Relaxed structures from a DFT study of these cases:
- Cu (Fm-3m)
- pseudomorphic Cu on Al(100)

They can include metastable forms and reference structures, such as a clean host or a free molecule. Learned potentials proposed many of the starting structures, and made any amorphous part.

Whole layers (Al9Cu), relaxed in r2SCAN+rVV10 with the first 2 atoms held:
10
Lattice="2.821 0 0 0 2.821 0 0 0 38" pbc="T T F"
Al 0 0 2
Al 1.411 1.411 3.995
Al 0 0 5.993
Al 1.411 1.411 7.981
Al 0 0 9.978
Al 1.411 1.411 11.977
Al 0 0 13.972
Al 1.411 1.411 15.986
Al 0 0 18.007
Cu 1.411 1.411 19.5

Whole layers (Al9Cu), relaxed in PBEsol with the first 2 atoms held:
10
Lattice="2.8386 0 0 0 2.8386 0 0 0 38.2364" pbc="T T F"
Al 0 0 2.012
Al 1.419 1.419 4.02
Al 0 0 6.027
Al 1.419 1.419 8.028
Al 0 0 10.036
Al 1.419 1.419 12.045
Al 0 0 14.051
Al 1.419 1.419 16.072
Al 0 0 18.11
Cu 1.419 1.419 19.582

Whole layers (Al9Cu), relaxed in rev-vdW-DF2 with the first 2 atoms held:
10
Lattice="2.8594 0 0 0 2.8594 0 0 0 38.5172" pbc="T T F"
Al 0 0 2.027
Al 1.43 1.43 4.049
Al 0 0 6.071
Al 1.43 1.43 8.087
Al 0 0 10.108
Al 1.43 1.43 12.131
Al 0 0 14.149
Al 1.43 1.43 16.184
Al 0 0 18.238
Cu 1.43 1.43 19.733

Whole layers (Al9Cu), relaxed in RPBE with the first 2 atoms held:
10
Lattice="2.8748 0 0 0 2.8748 0 0 0 38.725" pbc="T T F"
Al 0 0 2.038
Al 1.437 1.437 4.071
Al 0 0 6.103
Al 1.437 1.437 8.129
Al 0 0 10.161
Al 1.437 1.437 12.194
Al 0 0 14.223
Al 1.437 1.437 16.267
Al 0 0 18.326
Cu 1.437 1.437 19.865

Whole layers (Al9Cu2), relaxed in r2SCAN+rVV10 with the first 2 atoms held:
11
Lattice="2.821 0 0 0 2.821 0 0 0 38" pbc="T T F"
Al 0 0 2
Al 1.411 1.411 3.995
Al 0 0 5.998
Al 1.411 1.411 7.99
Al 0 0 9.994
Al 1.411 1.411 11.995
Al 0 0 13.982
Al 1.411 1.411 15.991
Al 0 0 18.032
Cu 1.411 1.411 19.62
Cu 0 0 21.035

Whole layers (Al9Cu2), relaxed in PBEsol with the first 2 atoms held:
11
Lattice="2.8386 0 0 0 2.8386 0 0 0 38.2364" pbc="T T F"
Al 0 0 2.012
Al 1.419 1.419 4.02
Al 0 0 6.03
Al 1.419 1.419 8.033
Al 0 0 10.047
Al 1.419 1.419 12.056
Al 0 0 14.053
Al 1.419 1.419 16.07
Al 0 0 18.126
Cu 1.419 1.419 19.692
Cu 0 0 21.084

Whole layers (Al9Cu2), relaxed in rev-vdW-DF2 with the first 2 atoms held:
11
Lattice="2.8594 0 0 0 2.8594 0 0 0 38.5172" pbc="T T F"
Al 0 0 2.027
Al 1.43 1.43 4.049
Al 0 0 6.075
Al 1.43 1.43 8.092
Al 0 0 10.118
Al 1.43 1.43 12.14
Al 0 0 14.148
Al 1.43 1.43 16.178
Al 0 0 18.248
Cu 1.43 1.43 19.837
Cu 0 0 21.277

Whole layers (Al9Cu2), relaxed in RPBE with the first 2 atoms held:
11
Lattice="2.8748 0 0 0 2.8748 0 0 0 38.725" pbc="T T F"
Al 0 0 2.038
Al 1.437 1.437 4.071
Al 0 0 6.108
Al 1.437 1.437 8.137
Al 0 0 10.175
Al 1.437 1.437 12.209
Al 0 0 14.23
Al 1.437 1.437 16.269
Al 0 0 18.347
Cu 1.437 1.437 19.981
Cu 0 0 21.482

Whole layers (Al9Cu3), relaxed in r2SCAN+rVV10 with the first 2 atoms held:
12
Lattice="2.821 0 0 0 2.821 0 0 0 38" pbc="T T F"
Al 0 0 2
Al 1.411 1.411 3.995
Al 0 0 5.99
Al 1.411 1.411 7.971
Al 0 0 9.963
Al 1.411 1.411 11.951
Al 0 0 13.932
Al 1.411 1.411 15.94
Al 0 0 17.967
Cu 1.411 1.411 19.515
Cu 0 0 21.019
Cu 1.41 1.41 22.398

Whole layers (Al9Cu3), relaxed in PBEsol with the first 2 atoms held:
12
Lattice="2.8386 0 0 0 2.8386 0 0 0 38.2364" pbc="T T F"
Al 0 0 2.012
Al 1.419 1.419 4.02
Al 0 0 6.021
Al 1.419 1.419 8.012
Al 0 0 10.012
Al 1.419 1.419 12.007
Al 0 0 13.996
Al 1.419 1.419 16.014
Al 0 0 18.06
Cu 1.419 1.419 19.594
Cu 0 0 21.08
Cu 1.419 1.419 22.439

Whole layers (Al9Cu3), relaxed in rev-vdW-DF2 with the first 2 atoms held:
12
Lattice="2.8594 0 0 0 2.8594 0 0 0 38.5172" pbc="T T F"
Al 0 0 2.027
Al 1.43 1.43 4.049
Al 0 0 6.064
Al 1.43 1.43 8.068
Al 0 0 10.081
Al 1.43 1.43 12.087
Al 0 0 14.089
Al 1.43 1.43 16.12
Al 0 0 18.178
Cu 1.43 1.43 19.73
Cu 0 0 21.259
Cu 1.43 1.43 22.66

Whole layers (Al9Cu3), relaxed in RPBE with the first 2 atoms held:
12
Lattice="2.8748 0 0 0 2.8748 0 0 0 38.725" pbc="T T F"
Al 0 0 2.038
Al 1.437 1.437 4.071
Al 0 0 6.098
Al 1.437 1.437 8.114
Al 0 0 10.139
Al 1.437 1.437 12.157
Al 0 0 14.171
Al 1.437 1.437 16.21
Al 0 0 18.278
Cu 1.437 1.437 19.876
Cu 0 0 21.475
Cu 1.437 1.437 22.938

Whole layers (Al9Cu), relaxed in r2SCAN+rVV10 with the first 2 atoms held:
10
Lattice="2.821 0 0 0 2.821 0 0 0 38" pbc="T T F"
Al 0 0 2
Al 1.411 1.411 3.995
Al 0 0 5.985
Al 1.411 1.411 7.971
Al 0 0 9.969
Al 1.411 1.411 11.951
Al 0 0 13.954
Al 1.411 1.411 15.981
Cu 0 0 17.597
Al 1.411 1.411 19.269

Whole layers (Al9Cu), relaxed in PBEsol with the first 2 atoms held:
10
Lattice="2.8386 0 0 0 2.8386 0 0 0 38.2364" pbc="T T F"
Al 0 0 2.012
Al 1.419 1.419 4.02
Al 0 0 6.017
Al 1.419 1.419 8.015
Al 0 0 10.02
Al 1.419 1.419 12.011
Al 0 0 14.025
Al 1.419 1.419 16.066
Cu 0 0 17.671
Al 1.419 1.419 19.337

Whole layers (Al9Cu), relaxed in rev-vdW-DF2 with the first 2 atoms held:
10
Lattice="2.8594 0 0 0 2.8594 0 0 0 38.5172" pbc="T T F"
Al 0 0 2.027
Al 1.43 1.43 4.049
Al 0 0 6.061
Al 1.43 1.43 8.074
Al 0 0 10.092
Al 1.43 1.43 12.096
Al 0 0 14.123
Al 1.43 1.43 16.179
Cu 0 0 17.803
Al 1.43 1.43 19.509

Whole layers (Al9Cu), relaxed in RPBE with the first 2 atoms held:
10
Lattice="2.8748 0 0 0 2.8748 0 0 0 38.725" pbc="T T F"
Al 0 0 2.038
Al 1.437 1.437 4.071
Al 0 0 6.095
Al 1.437 1.437 8.12
Al 0 0 10.151
Al 1.437 1.437 12.167
Al 0 0 14.205
Al 1.437 1.437 16.27
Cu 0 0 17.932
Al 1.437 1.437 19.672
